Relaxed structures from a DFT study of atomic Co adsorbed on Si-terminated CoSi2(111) precovered with 8.1 Cl per nm²

They can include metastable forms and reference structures, such as a clean host or a free molecule. Learned potentials proposed many of the starting structures, and made any amorphous part.

A slab (Cl9Co37Si72, net moment 1.5 μB), relaxed in rev-vdW-DF2 with the first 54 atoms held:
118
Lattice="11.3475 0 0 -5.6737 9.8272 0 0 0 25" pbc="T T F"
Si 0 2.184 6
Si 3.783 2.184 6
Si 7.565 2.184 6
Si -1.891 5.46 6
Si 1.891 5.46 6
Si 5.674 5.46 6
Si -3.782 8.735 6
Si 0 8.735 6
Si 3.783 8.735 6
Co 1.891 1.092 6.772
Co 5.674 1.092 6.772
Co 9.456 1.092 6.772
Co 0 4.368 6.772
Co 3.783 4.368 6.772
Co 7.565 4.368 6.772
Co -1.891 7.643 6.772
Co 1.891 7.643 6.772
Co 5.674 7.643 6.772
Si 0 0 7.544
Si 3.783 0 7.544
Si 7.565 0 7.544
Si -1.891 3.276 7.544
Si 1.891 3.276 7.544
Si 5.674 3.276 7.544
Si -3.783 6.552 7.544
Si 0 6.552 7.544
Si 3.783 6.552 7.544
Si 1.891 1.092 9.088
Si 5.674 1.092 9.088
Si 9.456 1.092 9.088
Si 0 4.368 9.088
Si 3.783 4.368 9.088
Si 7.565 4.368 9.088
Si -1.891 7.643 9.088
Si 1.891 7.643 9.088
Si 5.674 7.643 9.088
Co 0 0 9.861
Co 3.783 0 9.861
Co 7.565 0 9.861
Co -1.891 3.276 9.861
Co 1.891 3.276 9.861
Co 5.674 3.276 9.861
Co -3.783 6.552 9.861
Co 0 6.552 9.861
Co 3.783 6.552 9.861
Si 0 2.184 10.633
Si 3.783 2.184 10.633
Si 7.565 2.184 10.633
Si -1.891 5.46 10.633
Si 1.891 5.46 10.633
Si 5.674 5.46 10.633
Si -3.782 8.735 10.633
Si 0 8.735 10.633
Si 3.783 8.735 10.633
Si -1.866 3.255 12.138
Si 1.911 3.264 12.138
Si 5.695 3.259 12.139
Si -3.764 6.541 12.13
Si 0.031 6.54 12.138
Si 3.803 6.539 12.142
Si -5.652 9.816 12.142
Si -1.866 9.817 12.139
Si 1.914 9.814 12.143
Co 0.026 2.173 13.029
Co 3.809 2.168 13.013
Co 7.592 2.167 13.029
Co -1.859 5.441 12.98
Co 1.914 5.442 13.029
Co 5.702 5.444 13.016
Co -3.755 8.718 13.016
Co 0.028 8.72 13.029
Co 3.808 8.72 13.027
Si 1.902 1.089 13.536
Si 5.681 1.088 13.54
Si 9.466 1.086 13.549
Si 3.791 4.36 13.536
Si 7.565 4.351 13.536
Si 1.901 7.638 13.549
Si 5.68 7.64 13.544
Si -1.877 7.652 13.536
Si 0.003 4.366 13.56
Si -2.604 5.871 15.1
Si -0.697 2.595 15.287
Si 3.074 2.593 15.291
Si 6.839 2.601 15.284
Si 1.187 5.857 15.287
Si 4.968 5.852 15.283
Si 3.076 9.143 15.311
Si -4.475 9.15 15.283
Si -0.724 9.155 15.284
Co 1.167 1.511 15.617
Co 4.942 1.514 15.619
Co 8.723 1.52 15.635
Co 3.057 4.785 15.617
Co 1.154 8.065 15.635
Co 4.956 8.058 15.641
Co -0.747 4.799 15.669
Co 6.872 4.809 15.664
Co -2.619 8.022 15.664
Si 3.042 0.427 16.633
Si 6.82 0.43 16.631
Si 10.615 0.426 16.63
Si 8.726 3.628 16.624
Si 1.159 3.698 16.636
Si 4.934 3.703 16.633
Si -0.67 7.007 16.624
Si 3.047 6.973 16.629
Si 6.787 7.001 16.621
Co -2.589 5.863 17.404
Cl 3.09 0.389 18.701
Cl 6.869 0.402 18.701
Cl 10.662 0.402 18.699
Cl 1.206 3.671 18.703
Cl 4.991 3.681 18.701
Cl 3.092 6.945 18.699
Cl 8.769 3.759 18.765
Cl -0.762 6.906 18.765
Cl 6.977 6.891 18.757

A slab (Cl9Co37Si72), relaxed in rev-vdW-DF2 with the first 54 atoms held:
118
Lattice="11.3475 0 0 -5.6737 9.8272 0 0 0 25" pbc="T T F"
Si 0 2.184 6
Si 3.783 2.184 6
Si 7.565 2.184 6
Si -1.891 5.46 6
Si 1.891 5.46 6
Si 5.674 5.46 6
Si -3.782 8.735 6
Si 0 8.735 6
Si 3.783 8.735 6
Co 1.891 1.092 6.772
Co 5.674 1.092 6.772
Co 9.456 1.092 6.772
Co 0 4.368 6.772
Co 3.783 4.368 6.772
Co 7.565 4.368 6.772
Co -1.891 7.643 6.772
Co 1.891 7.643 6.772
Co 5.674 7.643 6.772
Si 0 0 7.544
Si 3.783 0 7.544
Si 7.565 0 7.544
Si -1.891 3.276 7.544
Si 1.891 3.276 7.544
Si 5.674 3.276 7.544
Si -3.783 6.552 7.544
Si 0 6.552 7.544
Si 3.783 6.552 7.544
Si 1.891 1.092 9.088
Si 5.674 1.092 9.088
Si 9.456 1.092 9.088
Si 0 4.368 9.088
Si 3.783 4.368 9.088
Si 7.565 4.368 9.088
Si -1.891 7.643 9.088
Si 1.891 7.643 9.088
Si 5.674 7.643 9.088
Co 0 0 9.861
Co 3.783 0 9.861
Co 7.565 0 9.861
Co -1.891 3.276 9.861
Co 1.891 3.276 9.861
Co 5.674 3.276 9.861
Co -3.783 6.552 9.861
Co 0 6.552 9.861
Co 3.783 6.552 9.861
Si 0 2.184 10.633
Si 3.783 2.184 10.633
Si 7.565 2.184 10.633
Si -1.891 5.46 10.633
Si 1.891 5.46 10.633
Si 5.674 5.46 10.633
Si -3.782 8.735 10.633
Si 0 8.735 10.633
Si 3.783 8.735 10.633
Si 1.883 3.254 12.128
Si 0.021 6.547 12.131
Si -1.903 9.792 12.135
Si 5.642 9.784 12.141
Si 7.56 0.022 12.159
Si 5.692 3.269 12.151
Si 9.415 3.256 12.159
Si 3.81 6.519 12.16
Si 7.551 6.49 12.166
Co -0.046 2.141 12.932
Co -1.873 5.44 12.912
Co 3.749 2.147 12.994
Co 1.879 5.423 12.983
Co -3.832 8.677 12.996
Co -0.031 8.716 13.005
Co 3.74 8.714 13.029
Co 7.545 2.233 13.143
Co 5.717 5.392 13.155
Si 1.874 1.038 13.497
Si 5.663 1.072 13.538
Si 3.772 4.347 13.534
Si -0.019 4.364 13.539
Si -1.908 7.599 13.525
Si 1.866 7.618 13.532
Si 9.443 1.089 13.617
Si 5.641 7.609 13.583
Si 7.698 4.44 13.832
Si 0.65 2.495 15.044
Si 4.413 2.52 15.249
Si -3.138 9.072 15.241
Si -1.399 5.696 15.256
Si 2.442 5.799 15.291
Si 0.586 9.061 15.306
Si 4.378 9.086 15.311
Si 8.188 2.53 15.418
Si 6.31 5.784 15.477
Co 6.302 1.436 15.648
Co 2.537 1.451 15.621
Co -1.278 7.929 15.637
Co 2.502 7.992 15.642
Co 0.591 4.629 15.725
Co 4.377 4.727 15.655
Co 6.31 8.012 15.681
Co 10.13 1.455 15.761
Co 8.129 4.678 16.211
Si 0.656 0.274 16.599
Si 4.402 0.338 16.608
Si 8.17 0.323 16.646
Si 2.574 3.639 16.58
Si 0.583 6.864 16.61
Si 4.372 6.914 16.629
Si -1.194 3.57 16.721
Si 6.135 3.558 16.73
Si -3.155 7.009 16.713
Co 0.69 2.47 17.314
Cl -2.359 4.157 18.419
Cl 4.344 0.293 18.676
Cl 8.112 0.325 18.717
Cl 0.479 0.618 18.747
Cl 2.177 3.587 18.725
Cl 0.541 6.839 18.686
Cl 4.319 6.913 18.701
Cl 5.777 3.472 18.773
Cl -3.312 7.27 18.768
